Relaxed structures from a DFT study of these cases:
- an O vacancy with added H near the interface of HfO2/SiO2 on Si0.75Ge0.25(001) strained to Si
- an O vacancy near the interface of HfO2/SiO2 on Si0.75Ge0.25(001) strained to Si

They can include metastable forms and reference structures, such as a clean host or a free molecule. Learned potentials proposed many of the starting structures, and made any amorphous part.

A periodic cell (Ge22H5Hf33O129Si100, charge +1), relaxed in r2SCAN:
289
Lattice="10.8885 0 0 0 10.8885 0 1.0626 -0.3853 38.1647" pbc="T T T"
O 2.836 2.782 0.084
O 8.304 8.151 0.133
Si 4.045 3.875 0.224
Si 9.472 9.283 0.205
Si 1.589 1.762 0.328
Si 1.993 7.07 0.299
Si 4.061 9.404 0.278
Si 7.201 6.992 0.402
Si 7.499 1.815 0.49
Si 9.137 3.587 0.485
Ge 2.821 0.072 1.543
Si 0.238 8.151 1.505
Si 8.511 0.065 1.639
Si 5.672 2.788 1.611
Si 3.068 5.52 1.643
Ge 5.58 8.195 1.626
Ge 8.298 5.403 1.735
Ge 0.061 2.769 1.763
Si 4.286 1.391 2.939
Ge 1.549 4.227 2.996
Si 9.799 6.804 2.965
Si 1.513 9.539 2.972
Ge 7.01 9.629 2.968
Si 6.909 4.108 3.137
Si 4.33 6.825 3.112
Si 9.76 1.312 3.176
Ge 8.389 8.175 4.348
Si 5.604 0.057 4.373
Si 8.339 2.731 4.429
Ge 2.922 2.752 4.357
Si 0.193 5.523 4.436
Si 2.904 8.218 4.371
Si 0.252 -0.026 4.471
Si 5.646 5.493 4.516
Si 1.579 1.388 5.808
Si 6.967 1.385 5.751
Si 4.249 4.125 5.779
Si 9.726 4.114 5.783
Si 1.556 6.873 5.754
Si 7.032 6.85 5.834
Si 9.729 9.537 5.768
Si 4.275 9.568 5.772
Ge 8.345 0.019 7.132
Ge 5.602 2.739 7.138
Si 2.956 0.063 7.172
Si 0.2 2.753 7.166
Ge 2.896 5.5 7.156
Si 8.404 5.49 7.18
Si 5.642 8.217 7.175
Ge 11.056 8.169 7.165
Si 9.723 1.383 8.523
Ge 6.985 4.136 8.542
Si 4.294 6.839 8.548
Ge 1.549 9.588 8.542
Si 4.285 1.4 8.585
Si 1.538 4.13 8.551
Si 9.72 6.824 8.603
Si 6.998 9.563 8.566
Si 11.019 0.021 9.917
Si 5.682 0.065 9.937
Ge 8.342 2.705 9.947
Si 2.942 2.819 9.906
Si 5.612 5.486 9.941
Si 8.348 8.205 9.943
Si 11.102 5.481 9.956
Ge 2.928 8.189 9.959
Si 1.543 1.419 11.13
Si 9.702 4.124 11.253
Si 6.962 6.849 11.279
Si 4.344 9.591 11.259
Si 6.987 1.369 11.425
Si 4.295 4.144 11.372
Si 1.548 6.832 11.375
Si 9.676 9.559 11.361
Ge 2.937 0.118 12.501
Ge 11.059 2.699 12.537
Ge 8.335 5.483 12.648
Si 2.989 5.564 12.749
Ge 5.642 8.223 12.714
Si 11.047 8.197 12.723
Si 8.311 -0.027 12.819
Si 5.651 2.778 12.79
Ge 1.546 4.112 13.911
Si 1.621 9.621 13.885
Si 9.762 1.345 14.031
Si 4.27 1.348 14.064
Si 9.652 6.847 14.1
Si 6.993 4.18 14.18
Si 4.274 6.955 14.227
Ge 6.98 9.491 14.355
Si 2.635 2.522 15.224
Si 10.88 5.241 15.248
Si 0.527 0.233 15.285
Si 8.72 2.988 15.288
Si 6.084 6.025 15.444
Si 3.211 8.794 15.383
Si 5.024 10.439 15.409
Si 7.988 7.632 15.604
O 1.554 1.419 15.774
O 9.809 4.099 15.841
H 0.752 5.872 16.347
O 8.164 2.159 16.635
O 3.15 3.286 16.583
O 11.102 10.316 16.683
H 5.288 0.006 16.81
O 2.38 8.685 16.835
H 6.033 2.963 16.955
O 5.421 5.675 16.95
O 8.603 7.839 17.147
Si 1.164 9.415 17.66
O 6.322 3.397 17.777
Si 7.942 2.631 18.147
Si 2.604 3.406 18.105
O 1.071 3.978 18.19
Si 5.315 4.754 18.241
O 10.034 5.896 18.187
Si 9.656 7.468 18.34
O 11.036 8.315 18.284
O 9.198 3.487 18.636
O 3.823 4.362 18.704
O 2.728 1.968 18.806
Si 10.524 4.491 18.816
O 1.859 10.325 18.813
O 7.372 1.563 19.165
O 6.219 5.262 19.439
Si 2.055 0.79 19.698
O 8.934 7.712 19.794
O 0.572 1.353 20.074
O 6.68 10.074 20.159
Si 7.525 0.55 20.448
O 10.745 4.665 20.384
O 9.135 0.324 20.55
O 2.918 0.547 21.032
Si 6.451 5.076 21.046
Si 10.4 1.05 21.235
O 7.87 4.417 21.37
Si 9.192 7.966 21.381
Hf 6.002 8.776 21.49
O 5.271 4.102 21.598
O 6.407 6.6 21.612
O 10.367 8.933 21.71
O 7.079 1.21 21.832
O 3.26 5.724 21.814
Hf 9.776 4.45 22.047
O 4.149 8.19 21.959
O 10.052 2.41 22.111
O 9.332 6.554 22.221
O 7.861 8.537 22.228
O 2.849 3.11 22.335
O 1.554 7.67 22.287
Si 3.881 4.335 22.366
O 11.03 0.251 22.494
Si 3.022 7.163 22.507
O 5.395 10.252 22.742
Hf 3.153 1.005 22.96
O 11.336 4.822 23.328
Hf 0.695 9.199 23.27
O 2.59 9.919 23.436
Hf 7.605 6.625 23.498
Hf 6.582 0.822 23.727
O 4.907 1.932 23.753
O 1.596 1.777 23.905
O 3.842 4.581 24.015
O 6.487 4.995 23.959
O 8.889 4.843 24.124
Hf 10.442 1.5 24.154
O 8.415 1.943 24.182
O 3.364 7.198 24.18
O 5.888 7.604 24.153
Hf 4.436 9.181 24.305
Hf 1.857 3.794 24.365
O 11.481 7.795 24.809
Hf 10.445 6.009 24.929
O 10.647 10.552 24.894
O 8.745 7.428 24.952
Hf 5.054 5.907 25.134
O 6.219 10.119 25.066
O 3.717 0.307 25.209
Hf 7.511 3.584 25.168
O 11.008 3.052 25.425
O 6.585 1.645 25.716
O 1.394 5.451 25.658
Hf 4.552 2.174 25.899
O 2.726 2.98 26.074
O 5.596 3.99 26.062
Hf 2.17 7.292 26.178
O 3.727 8.747 26.195
O 6.707 6.25 26.465
O 3.778 6.005 26.658
O 8.6 9.746 26.686
O 9.797 5.974 26.789
Hf 6.813 10.612 26.94
O 1.454 0.748 27.002
Hf 8.301 7.568 26.958
O 1.285 9.09 27.027
Hf 10.521 10.388 26.96
O 8.002 3.735 27.056
Hf 3.014 10.447 27.073
O 9.923 1.425 27.182
Hf 0.941 2.687 27.342
O 4.696 0.849 27.509
O 6.502 8.777 27.722
Hf 6.515 4.892 28.043
O 1.965 6.887 28.234
O 9.974 7.929 28.187
O 7.27 1.106 28.356
O 10.389 3.889 28.365
Hf 8.878 2.468 28.538
O 2.246 3.767 28.484
O 4.915 3.628 28.578
Hf 3.384 5.446 28.654
O 8.018 6.157 28.703
Hf 9.951 5.828 28.93
O 5.232 6.353 29.003
O 2.767 9.705 29.029
O 10.625 10.313 29.033
Hf 0.838 8.487 29.145
Hf 5.603 1.859 29.369
O 0.928 1.844 29.496
O 7.304 3.452 29.555
Hf 5.768 8.294 29.557
O 5.416 10.456 29.812
O 3.734 1.487 30.051
O 11.077 6.91 30.273
O 9.283 1.864 30.429
Hf 2.357 2.945 30.368
O 2.922 5.084 30.538
O 7.386 8.178 30.531
Hf 10.902 0.468 30.749
Hf 3.616 10.341 30.68
O 9.536 4.656 30.89
O 4.4 8.445 31.043
O 0.912 9.341 31.048
O 5.848 2.496 31.391
Hf 7.928 3.229 31.556
O 1.947 0.843 31.754
O 1.049 3.674 31.804
Si 10.573 4.49 32.112
Si 7.71 8.382 32.102
O 3.494 3.355 32.235
O 7.069 4.913 32.225
Hf 11.163 7.851 32.312
O 9.878 0.077 32.434
O 2.391 7.193 32.418
O 9.171 7.819 32.365
O 7.462 9.931 32.468
Hf 2.513 5.166 32.622
Si 4.831 2.583 32.672
O 7.799 1.685 32.777
O 11.232 5.796 32.783
O 3.208 9.819 32.85
O 6.493 7.572 32.912
O 4.265 1.093 33.031
Si 8.403 0.228 33.079
Si 2.749 0.459 33.145
O 4.717 5.923 33.095
Hf 4.051 7.933 33.125
O 9.743 3.571 33.203
Si 6.368 5.918 33.245
O 5.439 3.305 34.002
O 11.193 8.712 34.094
O 1.923 0.768 34.46
O 2.432 5.175 34.581
O 8.255 0.05 34.702
O 7.179 5.82 34.656
Si 9.968 3.42 34.869
O 3.409 7.587 34.975
O 11.497 2.871 35.2
O 8.775 2.494 35.407
O 9.632 4.901 35.408
O 9.252 7.458 35.395
O 3.48 2.532 35.475
Si 5.107 2.786 35.531
Si 10.749 8.127 35.525
Si 1.947 1.953 35.579
Si 8.483 6.047 35.612
Si 2.429 6.427 35.604
Si 7.795 1.226 35.712
O 6.183 1.552 35.665
O 11.811 6.96 35.881
O 5.44 3.784 36.781
O 10.81 9.203 36.771
O 1.849 1.269 37.044
O 2.837 5.858 37.075
O 7.87 5.973 37.115
O 8.118 0.766 37.217
H 5.774 9.593 37.236
H 10.699 3.638 37.333
O 4.006 7.922 37.971

A periodic cell (Ge22H5Hf33O129Si100, charge -1), relaxed in r2SCAN:
289
Lattice="10.8885 0 0 0 10.8885 0 1.0626 -0.3853 38.1647" pbc="T T T"
O 2.838 2.775 0.057
O 8.308 8.144 0.104
Si 4.044 3.871 0.229
Si 9.472 9.281 0.205
Si 1.592 1.758 0.332
Si 1.994 7.069 0.301
Si 4.061 9.398 0.281
Si 7.202 6.993 0.404
Si 7.497 1.812 0.494
Si 9.135 3.581 0.487
Ge 2.821 0.065 1.544
Si 0.238 8.148 1.502
Si 8.507 0.06 1.637
Si 5.67 2.782 1.61
Si 3.064 5.515 1.641
Ge 5.582 8.192 1.629
Ge 8.298 5.401 1.734
Ge 0.062 2.766 1.763
Si 4.286 1.386 2.942
Ge 1.55 4.222 3
Si 9.802 6.802 2.965
Si 1.511 9.532 2.974
Ge 7.012 9.624 2.972
Si 6.908 4.102 3.135
Si 4.329 6.817 3.111
Si 9.759 1.305 3.175
Ge 8.396 8.172 4.35
Si 5.606 0.052 4.375
Ge 2.924 2.747 4.36
Si 8.337 2.724 4.429
Si 0.194 5.519 4.437
Si 2.904 8.209 4.372
Si 0.247 -0.035 4.473
Si 5.642 5.482 4.516
Si 1.578 1.378 5.804
Si 6.965 1.38 5.757
Si 4.248 4.116 5.789
Si 9.725 4.108 5.781
Si 7.035 6.842 5.821
Si 1.557 6.865 5.76
Si 9.727 9.534 5.782
Si 4.278 9.56 5.77
Ge 8.342 0.018 7.147
Si 2.956 0.054 7.166
Si 0.199 2.742 7.159
Ge 5.599 2.727 7.151
Ge 2.894 5.49 7.168
Si 8.4 5.486 7.172
Si 5.654 8.207 7.163
Ge 11.058 8.161 7.173
Si 9.725 1.388 8.533
Ge 6.988 4.134 8.54
Si 4.313 6.833 8.54
Ge 1.555 9.586 8.541
Si 4.278 1.379 8.596
Si 1.529 4.109 8.555
Si 9.711 6.813 8.603
Si 6.993 9.548 8.573
Si 11.023 0.016 9.915
Si 2.931 2.797 9.916
Si 5.62 5.479 9.944
Ge 2.96 8.193 9.939
Si 8.353 8.202 9.949
Si 5.67 0.037 9.951
Ge 8.346 2.723 9.955
Si 11.084 5.457 9.95
Si 1.531 1.405 11.156
Si 9.68 4.143 11.299
Si 1.572 6.817 11.304
Si 6.969 6.844 11.283
Si 4.341 9.569 11.306
Si 6.994 1.358 11.4
Si 4.298 4.121 11.364
Si 9.693 9.559 11.363
Ge 2.91 0.091 12.549
Ge 11.012 2.665 12.56
Ge 8.331 5.531 12.715
Si 2.982 5.56 12.707
Si 11.107 8.165 12.658
Si 8.306 -0.02 12.805
Si 5.661 2.756 12.773
Ge 5.668 8.196 12.75
Ge 1.52 4.118 13.865
Si 1.591 9.58 13.936
Si 4.274 1.337 14.076
Si 9.741 1.317 14.093
Si 9.692 6.967 14.103
Si 6.93 4.195 14.173
Si 4.296 6.861 14.22
Ge 7.062 9.448 14.371
Si 2.575 2.499 15.183
Si 10.86 5.276 15.204
Si 8.671 3.023 15.277
Si 3.275 8.742 15.34
Si 0.45 0.119 15.395
Si 5.069 10.398 15.373
Si 6.111 6.026 15.509
Si 9.107 8.753 15.582
O 1.497 1.405 15.71
O 9.787 4.138 15.791
H 0.769 5.829 16.327
H 4.164 4.697 16.492
O 8.138 2.248 16.638
O 3.04 3.338 16.562
H 5.273 -0.055 16.789
O 4.932 5.195 16.87
O 2.548 8.618 16.86
O 0.489 10.386 16.945
O 8.948 8.091 17.154
Si 1.389 9.321 17.764
Si 2.547 3.271 18.113
Si 7.877 2.694 18.152
O 6.468 3.514 18.153
O 10.053 5.893 18.192
O 1.052 3.895 18.262
Si 5.264 4.538 18.37
Si 9.836 7.498 18.354
O 11.3 8.195 18.413
O 2.661 1.763 18.644
O 9.226 3.445 18.683
Si 10.5 4.468 18.809
O 3.786 4.069 18.858
O 2.097 10.099 19.017
O 7.503 1.452 19.098
O 5.865 5.567 19.459
Si 2.119 0.672 19.697
O 9.054 7.727 19.807
O 0.614 1.199 20.055
O 6.691 10.061 20.149
Si 7.562 0.534 20.406
O 10.742 4.704 20.39
O 9.15 0.233 20.631
O 3.003 0.628 21.05
Si 6.38 5.183 20.963
Si 10.427 1.006 21.215
O 7.83 4.534 21.219
Si 9.217 7.974 21.391
Hf 6.014 8.792 21.461
O 5.289 4.142 21.606
O 6.379 6.651 21.665
O 7.088 1.215 21.791
O 3.272 5.761 21.829
O 10.36 8.951 21.803
Hf 9.722 4.447 21.978
O 10.06 2.397 22.052
O 4.162 8.235 22.064
O 7.862 8.543 22.215
O 2.846 3.153 22.349
O 9.339 6.563 22.252
O 1.561 7.693 22.323
Si 3.895 4.365 22.363
O 11.089 0.276 22.508
Si 3.026 7.186 22.538
O 5.424 10.267 22.734
Hf 3.16 1.04 22.961
O 11.291 4.8 23.309
Hf 0.711 9.232 23.302
Hf 7.592 6.629 23.488
O 2.607 9.956 23.454
Hf 6.593 0.851 23.679
O 4.918 1.959 23.742
O 1.601 1.813 23.913
O 3.85 4.601 24.02
O 6.475 5.002 23.98
Hf 10.449 1.538 24.112
O 8.863 4.858 24.118
O 8.42 1.984 24.157
O 3.357 7.203 24.214
O 5.893 7.608 24.207
Hf 1.853 3.827 24.338
Hf 4.458 9.189 24.279
O 11.47 7.825 24.833
Hf 10.436 6.028 24.888
O 8.735 7.446 24.947
O 10.641 10.602 24.898
O 6.235 10.148 25.048
Hf 5.051 5.922 25.148
O 3.731 0.339 25.224
Hf 7.513 3.604 25.172
O 11.005 3.068 25.425
O 1.386 5.479 25.626
O 6.594 1.668 25.702
Hf 4.555 2.196 25.883
O 2.729 3.007 26.065
O 5.6 4.009 26.096
Hf 2.167 7.313 26.172
O 3.726 8.771 26.187
O 6.708 6.269 26.488
O 3.768 6.018 26.67
O 8.613 9.762 26.683
O 9.796 5.99 26.765
Hf 6.831 -0.246 26.911
Hf 8.308 7.58 26.941
O 1.466 0.768 27.009
O 1.293 9.116 27.031
Hf 10.532 10.414 26.951
O 8.006 3.753 27.067
Hf 3.033 10.469 27.063
O 9.932 1.445 27.198
Hf 0.947 2.708 27.317
O 4.705 0.886 27.514
O 6.496 8.818 27.714
Hf 6.519 4.909 28.052
O 1.956 6.899 28.232
O 9.985 7.94 28.177
O 7.275 1.129 28.35
O 10.399 3.909 28.359
Hf 8.885 2.491 28.538
O 2.247 3.786 28.478
O 4.912 3.665 28.614
Hf 3.389 5.464 28.654
O 8.033 6.167 28.707
Hf 9.965 5.849 28.908
O 5.233 6.384 29.007
O 2.782 9.717 29.027
O 10.627 10.327 29.034
Hf 0.843 8.505 29.139
Hf 5.606 1.874 29.365
O 0.929 1.861 29.503
Hf 5.767 8.326 29.544
O 7.305 3.463 29.562
O 5.42 10.487 29.826
O 3.732 1.504 30.048
O 11.077 6.929 30.269
O 9.286 1.876 30.431
Hf 2.36 2.964 30.358
O 2.911 5.105 30.538
O 7.384 8.199 30.518
Hf 10.904 0.484 30.744
Hf 3.614 10.361 30.681
O 9.541 4.664 30.886
O 4.406 8.467 31.043
O 0.921 9.355 31.046
O 5.851 2.504 31.394
Hf 7.932 3.239 31.554
O 1.95 0.85 31.754
O 1.053 3.681 31.806
Si 10.575 4.498 32.109
Si 7.712 8.395 32.089
O 3.499 3.371 32.227
O 7.071 4.925 32.218
O 9.172 7.831 32.349
Hf 11.165 7.863 32.304
O 9.881 0.087 32.431
O 2.392 7.206 32.413
O 7.465 9.942 32.461
Hf 2.512 5.177 32.618
Si 4.832 2.595 32.671
O 7.803 1.694 32.773
O 11.233 5.806 32.777
O 6.498 7.583 32.902
O 3.21 9.83 32.854
O 4.263 1.106 33.028
Si 8.407 0.237 33.076
Si 2.748 0.469 33.146
O 4.721 5.936 33.087
Hf 4.051 7.943 33.119
O 9.745 3.581 33.2
Si 6.371 5.93 33.238
O 5.439 3.316 34
O 11.188 8.723 34.085
O 1.919 0.775 34.457
O 2.439 5.185 34.575
O 7.18 5.83 34.648
O 8.255 0.056 34.696
Si 9.969 3.427 34.87
O 3.41 7.595 34.967
O 11.499 2.879 35.19
O 8.773 2.498 35.394
O 9.63 4.909 35.4
O 9.251 7.464 35.378
O 3.479 2.538 35.46
Si 5.106 2.793 35.532
Si 10.748 8.135 35.52
Si 1.947 1.958 35.582
Si 8.482 6.055 35.612
Si 2.432 6.435 35.602
Si 7.795 1.23 35.711
O 6.182 1.555 35.651
O 11.81 6.964 35.857
O 5.441 3.788 36.776
O 10.812 9.206 36.764
O 1.85 1.27 37.039
O 2.834 5.863 37.067
O 7.866 5.979 37.107
O 8.12 0.77 37.209
H 5.772 9.586 37.234
H 10.684 3.62 37.323
O 4.011 7.914 37.958

A periodic cell (Ge22H5Hf33O129Si100, charge -1), relaxed in r2SCAN:
289
Lattice="10.8885 0 0 0 10.8885 0 1.0626 -0.3853 38.1647" pbc="T T T"
O 2.836 2.773 0.07
O 8.303 8.144 0.116
Si 4.042 3.87 0.235
Si 9.47 9.279 0.21
Si 1.589 1.756 0.337
Si 1.99 7.065 0.305
Si 4.058 9.396 0.284
Si 7.199 6.991 0.409
Si 7.494 1.81 0.498
Si 9.132 3.579 0.491
Ge 2.816 0.062 1.547
Si 0.234 8.143 1.505
Si 8.503 0.057 1.641
Si 5.666 2.779 1.615
Si 3.059 5.512 1.646
Ge 5.577 8.188 1.632
Ge 8.293 5.398 1.738
Ge 0.058 2.762 1.767
Si 4.281 1.382 2.943
Ge 1.545 4.218 3.003
Si 9.797 6.798 2.967
Si 1.506 9.528 2.976
Ge 7.007 9.621 2.973
Si 6.903 4.099 3.138
Si 4.324 6.814 3.114
Si 9.754 1.301 3.178
Si 5.599 0.047 4.376
Ge 2.917 2.741 4.361
Si 8.33 2.719 4.431
Si 0.187 5.514 4.438
Si 2.897 8.204 4.374
Ge 8.39 8.168 4.35
Si 0.24 -0.041 4.473
Si 5.635 5.478 4.518
Si 1.571 1.372 5.803
Si 6.957 1.374 5.758
Si 4.24 4.111 5.789
Si 9.718 4.103 5.782
Si 7.028 6.838 5.821
Si 1.549 6.86 5.76
Si 9.72 9.529 5.782
Si 4.27 9.554 5.77
Ge 8.332 0.011 7.147
Ge 5.59 2.721 7.149
Si 2.946 0.047 7.165
Si 11.078 2.734 7.157
Ge 2.884 5.483 7.166
Si 8.39 5.48 7.17
Si 5.645 8.201 7.162
Ge 11.049 8.155 7.173
Si 9.716 1.381 8.531
Ge 6.979 4.127 8.538
Si 4.304 6.824 8.535
Ge 1.547 9.578 8.542
Si 4.268 1.373 8.591
Si 1.519 4.101 8.552
Si 9.7 6.808 8.6
Si 6.983 9.541 8.572
Si 5.656 0.031 9.945
Si 11.011 0.008 9.912
Si 2.919 2.787 9.912
Si 11.067 5.446 9.944
Si 5.609 5.471 9.941
Ge 2.954 8.182 9.936
Si 8.341 8.192 9.949
Ge 8.338 2.72 9.954
Si 1.517 1.397 11.152
Si 9.669 4.139 11.303
Si 1.555 6.806 11.289
Si 6.954 6.834 11.285
Si 4.332 9.562 11.301
Si 6.982 1.351 11.391
Si 4.286 4.112 11.357
Si 9.681 9.552 11.359
Ge 2.892 0.075 12.538
Ge 11.005 2.662 12.557
Si 11.094 8.152 12.647
Si 2.939 5.528 12.692
Ge 8.317 5.526 12.722
Ge 5.662 8.197 12.75
Si 8.291 -0.025 12.796
Si 5.63 2.728 12.765
Ge 1.512 4.088 13.886
Si 1.569 9.569 13.925
Si 4.245 1.317 14.066
Si 9.735 1.304 14.077
Si 9.69 6.961 14.103
Si 6.956 4.116 14.151
Si 4.201 6.902 14.164
Ge 7.062 9.455 14.373
Si 2.563 2.465 15.208
Si 10.859 5.271 15.203
Si 8.694 2.986 15.303
Si 11.299 0.085 15.384
Si 5.823 5.782 15.417
Si 3.249 8.767 15.351
Si 5.061 10.399 15.367
Si 9.131 8.767 15.58
O 1.472 1.358 15.671
H 6.908 6.765 15.674
O 9.774 4.142 15.785
H 0.764 5.836 16.32
O 3.048 3.251 16.558
O 8.182 2.216 16.663
H 5.26 -0.05 16.782
O 5.177 5.455 16.901
O 2.534 8.648 16.866
O 11.338 10.379 16.942
O 8.979 8.1 17.152
Si 1.385 9.362 17.78
Si 2.616 3.344 18.104
O 6.502 3.557 18.093
Si 7.89 2.727 18.162
O 10.085 5.918 18.2
O 1.097 3.948 18.255
Si 5.335 4.659 18.277
Si 9.859 7.518 18.373
O 11.313 8.235 18.454
O 9.256 3.473 18.67
O 2.723 1.871 18.75
O 3.848 4.196 18.768
Si 10.54 4.487 18.811
O 2.116 10.181 18.985
O 7.504 1.506 19.134
O 5.942 5.575 19.479
Si 2.146 0.733 19.719
O 9.059 7.74 19.815
O 0.628 1.231 20.07
O 6.707 10.082 20.159
Si 7.574 0.559 20.42
O 10.762 4.713 20.396
O 9.165 0.256 20.632
Si 6.399 5.181 20.978
O 3.007 0.619 21.082
Si 10.441 1.022 21.226
O 7.849 4.536 21.265
Si 9.23 7.984 21.401
Hf 6.032 8.797 21.464
O 5.304 4.145 21.624
O 6.393 6.652 21.692
O 7.107 1.223 21.815
O 3.282 5.763 21.844
O 10.377 8.961 21.802
Hf 9.745 4.458 21.987
O 10.074 2.409 22.073
O 4.182 8.238 22.082
O 7.877 8.553 22.223
O 9.358 6.574 22.263
O 1.579 7.703 22.328
O 2.859 3.156 22.367
Si 3.91 4.368 22.376
O 11.098 0.284 22.518
Si 3.041 7.189 22.548
O 5.448 10.265 22.747
Hf 3.17 1.044 22.986
O 11.31 4.814 23.324
Hf 0.725 9.239 23.308
Hf 7.604 6.625 23.494
O 2.621 9.958 23.474
Hf 6.607 0.854 23.697
O 4.933 1.963 23.759
O 1.61 1.82 23.931
O 3.864 4.605 24.035
O 6.49 5.002 24
Hf 10.459 1.544 24.123
O 8.879 4.862 24.132
O 8.432 1.986 24.177
O 3.369 7.205 24.226
O 5.908 7.607 24.227
Hf 4.476 9.186 24.287
Hf 1.866 3.835 24.351
O 11.483 7.831 24.839
Hf 10.448 6.035 24.9
O 10.651 10.606 24.907
O 8.746 7.45 24.958
O 6.241 10.152 25.065
O 3.739 0.351 25.236
Hf 7.529 3.607 25.186
Hf 5.064 5.925 25.162
O 11.014 3.078 25.436
O 1.397 5.485 25.643
O 6.607 1.672 25.721
Hf 4.568 2.203 25.897
O 2.741 3.014 26.078
O 5.614 4.014 26.115
Hf 2.179 7.32 26.18
O 3.737 8.778 26.197
O 6.718 6.274 26.506
O 3.779 6.025 26.684
O 8.622 9.766 26.694
O 9.806 5.995 26.778
Hf 6.841 -0.242 26.925
Hf 8.317 7.583 26.95
O 1.473 0.774 27.019
O 1.302 9.121 27.04
Hf 10.541 10.419 26.957
O 8.017 3.757 27.082
Hf 3.042 10.476 27.069
O 9.94 1.45 27.207
Hf 0.956 2.713 27.324
O 4.713 0.891 27.528
O 6.506 8.822 27.727
Hf 6.527 4.912 28.065
O 1.965 6.905 28.243
O 9.993 7.944 28.188
O 7.285 1.131 28.366
O 10.408 3.912 28.373
Hf 8.895 2.494 28.549
O 2.253 3.791 28.49
O 4.918 3.668 28.628
Hf 3.396 5.469 28.663
O 8.042 6.169 28.721
Hf 9.973 5.853 28.917
O 5.24 6.387 29.022
O 2.789 9.721 29.036
O 10.635 10.332 29.044
Hf 0.851 8.51 29.146
Hf 5.613 1.876 29.375
O 0.936 1.864 29.515
O 7.312 3.464 29.574
Hf 5.773 8.329 29.553
O 5.425 10.489 29.838
O 3.739 1.507 30.062
O 11.084 6.934 30.281
O 9.293 1.88 30.444
Hf 2.367 2.967 30.366
O 2.916 5.111 30.549
O 7.39 8.201 30.529
Hf 3.619 10.363 30.69
Hf 10.911 0.487 30.752
O 9.546 4.666 30.898
O 4.411 8.469 31.055
O 0.93 9.358 31.055
O 5.857 2.505 31.406
Hf 7.939 3.241 31.563
O 1.956 0.853 31.765
O 1.059 3.685 31.816
Si 10.581 4.501 32.118
Si 7.716 8.398 32.098
O 3.505 3.375 32.237
O 7.076 4.928 32.227
Hf 11.17 7.866 32.309
O 9.887 0.087 32.441
O 2.395 7.21 32.423
O 9.177 7.834 32.361
O 7.469 9.945 32.47
Hf 2.517 5.18 32.624
Si 4.837 2.599 32.68
O 7.81 1.697 32.786
O 11.238 5.809 32.787
O 6.503 7.586 32.913
O 3.218 9.834 32.867
O 4.268 1.112 33.045
Si 8.412 0.239 33.084
O 4.725 5.939 33.096
Hf 4.056 7.947 33.126
Si 2.754 0.472 33.155
O 9.752 3.583 33.211
Si 6.375 5.933 33.245
O 5.442 3.321 34.011
O 11.193 8.724 34.094
O 1.922 0.777 34.466
O 2.441 5.184 34.582
O 8.259 0.056 34.705
O 7.182 5.831 34.656
Si 9.972 3.429 34.878
O 3.415 7.595 34.977
O 11.501 2.881 35.202
O 8.778 2.5 35.406
O 9.633 4.91 35.412
O 9.254 7.464 35.389
O 3.481 2.54 35.474
Si 5.108 2.795 35.539
Si 10.751 8.135 35.525
Si 1.949 1.96 35.589
Si 8.484 6.056 35.618
Si 2.434 6.435 35.607
Si 7.797 1.232 35.715
O 6.185 1.557 35.659
O 11.814 6.966 35.869
O 5.441 3.787 36.787
O 10.811 9.206 36.772
O 1.849 1.269 37.046
O 2.834 5.858 37.073
O 7.866 5.979 37.113
O 8.118 0.768 37.215
H 5.769 9.583 37.238
H 10.685 3.622 37.331
O 4.006 7.912 37.966
